Relaxed crystal structures

Mo2Pt (P21/m), relaxed in r2SCAN:
{"group": "P2_1/m", "cell": {"a": 2.702, "b": 4.467, "c": 7.695, "beta": 94.94}, "sites": [["Pt", "2e", 0.0491, 0.25, 0.0979], ["Mo", "2e", 0.8065, 0.25, 0.4236], ["Mo", "2e", 0.484, 0.25, 0.7649]]}

Mo2Pd (P21/m), relaxed in r2SCAN:
{"group": "P2_1/m", "cell": {"a": 2.69, "b": 4.496, "c": 7.596, "beta": 93.56}, "sites": [["Pd", "2e", 0.0731, 0.25, 0.0904], ["Mo", "2e", 0.8035, 0.25, 0.4204], ["Mo", "2e", 0.5055, 0.25, 0.7548]]}

Mo2Pd (P21/m), relaxed in PBEsol:
{"group": "P2_1/m", "cell": {"a": 2.668, "b": 4.447, "c": 7.587, "beta": 93.66}, "sites": [["Pd", "2e", 0.0592, 0.25, 0.0913], ["Mo", "2e", 0.8081, 0.25, 0.4209], ["Mo", "2e", 0.4983, 0.25, 0.7579]]}

Mo2Zn (P21/m), relaxed in r2SCAN:
{"group": "P2_1/m", "cell": {"a": 2.725, "b": 4.362, "c": 7.631, "beta": 91.62}, "sites": [["Zn", "2e", 0.0479, 0.25, 0.0797], ["Mo", "2e", 0.8149, 0.25, 0.4139], ["Mo", "2e", 0.4913, 0.25, 0.7491]]}

Mo2Pt (C2/m), relaxed in r2SCAN:
{"group": "C2/m", "cell": {"a": 38.66, "b": 4.429, "c": 2.704, "beta": 93.51}, "sites": [["Pt", "2a", 0, 0, 0], ["Mo", "4i", 0.5351, 0, 0.4685], ["Mo", "4i", 0.0691, 0, 0.8063], ["Mo", "4i", 0.601, 0, 0.1757], ["Mo", "4i", 0.138, 0, 0.4381], ["Pt", "4i", 0.6658, 0, 0.9139], ["Pt", "4i", 0.2068, 0, 0.9614], ["Mo", "4i", 0.7293, 0, 0.472]]}

Mo2Pt (P21/m), no spin, relaxed in r2SCAN:
{"group": "P2_1/m", "cell": {"a": 2.717, "b": 4.462, "c": 15.302, "beta": 95.54}, "sites": [["Mo", "2e", 0.0376, 0.25, 0.0525], ["Pt", "2e", 0.4406, 0.25, 0.8912], ["Pt", "2e", 0.6283, 0.25, 0.2117], ["Mo", "2e", 0.8842, 0.25, 0.7169], ["Mo", "2e", 0.4293, 0.25, 0.3768], ["Mo", "2e", 0.1852, 0.25, 0.5436]]}

Mo2Rh (P21/m), relaxed in r2SCAN:
{"group": "P2_1/m", "cell": {"a": 2.707, "b": 4.409, "c": 7.569, "beta": 96.59}, "sites": [["Rh", "2e", 0.0558, 0.25, 0.1019], ["Mo", "2e", 0.8127, 0.25, 0.4233], ["Mo", "2e", 0.4706, 0.25, 0.7793]]}

Mo2Pd (I4/mmm), no spin, relaxed in r2SCAN:
{"group": "I4/mmm", "cell": {"a": 3.22, "c": 26.683}, "sites": [["Pd", "2a", 0, 0, 0], ["Mo", "4e", 0, 0, 0.1119], ["Pd", "4e", 0, 0, 0.2216], ["Mo", "4e", 0, 0, 0.3322], ["Mo", "4e", 0, 0, 0.4414]]}

Mo2Pd (C2/m), no spin, relaxed in r2SCAN:
{"group": "C2/m", "cell": {"a": 4.445, "b": 3.146, "c": 13.286, "beta": 95.84}, "sites": [["Pd", "4i", 0.231, 0, 0.0866], ["Mo", "4i", 0.6667, 0, 0.2493], ["Mo", "4i", 0.2223, 0, 0.4156]]}

Mo2Pd (C2/m), relaxed in r2SCAN:
{"group": "C2/m", "cell": {"a": 4.451, "b": 9.477, "c": 15.406, "beta": 93.51}, "sites": [["Pd", "4i", 0.8085, 0, 0.0734], ["Pd", "8j", 0.8096, 0.3333, 0.0746], ["Mo", "4i", 0.449, 0, 0.2168], ["Mo", "8j", 0.4478, 0.3348, 0.2125], ["Mo", "4i", 0.975, 0, 0.3592], ["Mo", "8j", 0.9736, 0.3308, 0.3531], ["Pd", "2d", 0, 0.5, 0.5], ["Mo", "4h", 0, 0.1785, 0.5]]}

Mo2Pd (P-1), no spin, relaxed in r2SCAN:
{"group": "P-1", "cell": {"a": 2.712, "b": 15.483, "c": 15.43, "alpha": 92.69, "beta": 93.15, "gamma": 91.68}, "sites": [["Pd", "2i", 0.077, 0.0871, -0.0002], ["Mo", "2i", 0.4841, 0.2513, -0.0007], ["Mo", "2i", 0.825, 0.4165, -0.0001], ["Mo", "2i", 0.5382, 0.0051, 0.1382], ["Mo", "2i", 0.8411, 0.1747, 0.1469], ["Mo", "2i", 0.1906, 0.3392, 0.1448], ["Mo", "2i", 0.5407, 0.5065, 0.1439], ["Mo", "2i", 0.895, 0.6732, 0.1461], ["Mo", "2i", 0.2449, 0.837, 0.1472], ["Mo", "2i", 0.2215, 0.0959, 0.2866], ["Mo", "2i", 0.601, 0.2601, 0.2909], ["Mo", "2i", 0.8861, 0.43, 0.2838], ["Mo", "2i", 0.2497, 0.5971, 0.2885], ["Mo", "2i", 0.6384, 0.7612, 0.2917], ["Mo", "2i", 0.8973, 0.934, 0.2826], ["Pd", "2i", 0.7316, 0.0339, 0.4261], ["Pd", "2i", 0.1772, 0.1949, 0.4335], ["Pd", "2i", 0.3374, 0.3689, 0.4206], ["Pd", "2i", 0.7564, 0.5334, 0.4265], ["Pd", "2i", 0.2033, 0.6948, 0.4342], ["Pd", "2i", 0.3416, 0.8682, 0.4189]]}

Mo2Pd (P-1), relaxed in r2SCAN:
{"group": "P-1", "cell": {"a": 2.712, "b": 15.483, "c": 15.43, "alpha": 92.69, "beta": 93.15, "gamma": 91.69}, "sites": [["Pd", "2i", 0.077, 0.0871, -0.0002], ["Mo", "2i", 0.4841, 0.2513, -0.0007], ["Mo", "2i", 0.825, 0.4165, -0.0001], ["Mo", "2i", 0.5383, 0.0051, 0.1382], ["Mo", "2i", 0.8411, 0.1748, 0.147], ["Mo", "2i", 0.1906, 0.3392, 0.1448], ["Mo", "2i", 0.5407, 0.5065, 0.1439], ["Mo", "2i", 0.895, 0.6732, 0.1461], ["Mo", "2i", 0.2449, 0.837, 0.1472], ["Mo", "2i", 0.2215, 0.0959, 0.2866], ["Mo", "2i", 0.6011, 0.2601, 0.2909], ["Mo", "2i", 0.8861, 0.4301, 0.2838], ["Mo", "2i", 0.2497, 0.5971, 0.2885], ["Mo", "2i", 0.6385, 0.7612, 0.2917], ["Mo", "2i", 0.8972, 0.934, 0.2826], ["Pd", "2i", 0.7317, 0.0339, 0.4261], ["Pd", "2i", 0.1773, 0.1949, 0.4336], ["Pd", "2i", 0.3372, 0.3689, 0.4206], ["Pd", "2i", 0.7564, 0.5334, 0.4265], ["Pd", "2i", 0.2034, 0.6948, 0.4342], ["Pd", "2i", 0.3414, 0.8682, 0.4188]]}

Mo2Pt (P-1), no spin, relaxed in r2SCAN:
{"group": "P-1", "cell": {"a": 2.726, "b": 15.495, "c": 15.484, "alpha": 91.56, "beta": 92.17, "gamma": 90.79}, "sites": [["Pt", "2i", 0.0224, 0.0868, -0.0005], ["Mo", "2i", 0.4873, 0.2484, -0.0012], ["Mo", "2i", 0.8291, 0.4162, -0.0002], ["Mo", "2i", 0.5235, 0.0029, 0.1377], ["Mo", "2i", 0.8321, 0.1711, 0.1476], ["Mo", "2i", 0.1774, 0.3358, 0.1429], ["Mo", "2i", 0.5228, 0.5033, 0.1431], ["Mo", "2i", 0.8698, 0.6704, 0.1443], ["Mo", "2i", 0.2148, 0.8354, 0.1496], ["Mo", "2i", 0.1945, 0.0886, 0.2849], ["Mo", "2i", 0.5367, 0.2567, 0.2876], ["Mo", "2i", 0.8595, 0.4226, 0.2843], ["Mo", "2i", 0.2191, 0.5893, 0.286], ["Mo", "2i", 0.5779, 0.7543, 0.2892], ["Mo", "2i", 0.8924, 0.925, 0.2858], ["Pt", "2i", 0.7167, 0.0307, 0.4241], ["Pt", "2i", 0.0705, 0.1956, 0.4248], ["Pt", "2i", 0.3668, 0.3653, 0.4228], ["Pt", "2i", 0.7411, 0.5299, 0.424], ["Pt", "2i", 0.1235, 0.6935, 0.4273], ["Pt", "2i", 0.4026, 0.863, 0.423]]}

Mo2Pd (C2/m), relaxed in r2SCAN:
{"group": "C2/m", "cell": {"a": 4.445, "b": 3.146, "c": 13.286, "beta": 95.84}, "sites": [["Pd", "4i", 0.231, 0, 0.0866], ["Mo", "4i", 0.6667, 0, 0.2493], ["Mo", "4i", 0.2223, 0, 0.4156]]}

Mo2Pd (C2/m), relaxed in r2SCAN:
{"group": "C2/m", "cell": {"a": 4.436, "b": 9.409, "c": 17.785, "beta": 95.85}, "sites": [["Mo", "2a", 0, 0, 0], ["Mo", "4g", 0, 0.3333, 0], ["Mo", "4i", 0.5543, 0, 0.1265], ["Mo", "8j", 0.5538, 0.3334, 0.1263], ["Mo", "4i", 0.1092, 0, 0.2502], ["Mo", "8j", 0.1092, 0.3344, 0.2518], ["Pd", "4i", 0.554, 0, 0.3736], ["Pd", "8j", 0.5493, 0.3373, 0.375], ["Mo", "2c", 0, 0, 0.5], ["Pd", "4h", 0, 0.3399, 0.5]]}

Mo5Pd3 (C2/m), no spin, relaxed in r2SCAN:
{"group": "C2/m", "cell": {"a": 4.445, "b": 3.139, "c": 17.743, "beta": 95.82}, "sites": [["Mo", "2a", 0, 0, 0], ["Mo", "4i", 0.1106, 0, 0.2521], ["Mo", "4i", 0.446, 0, 0.8736], ["Pd", "2c", 0, 0, 0.5], ["Pd", "4i", 0.4544, 0, 0.6271]]}

Mo2Pd (C2/m), relaxed in r2SCAN:
{"group": "C2/m", "cell": {"a": 4.455, "b": 3.138, "c": 19.86, "beta": 91.13}, "sites": [["Pd", "2a", 0, 0, 0], ["Pd", "4i", 0.6098, 0, 0.113], ["Mo", "4i", 0.2346, 0, 0.2205], ["Mo", "4i", 0.739, 0, 0.3315], ["Mo", "4i", 0.2459, 0, 0.4439]]}
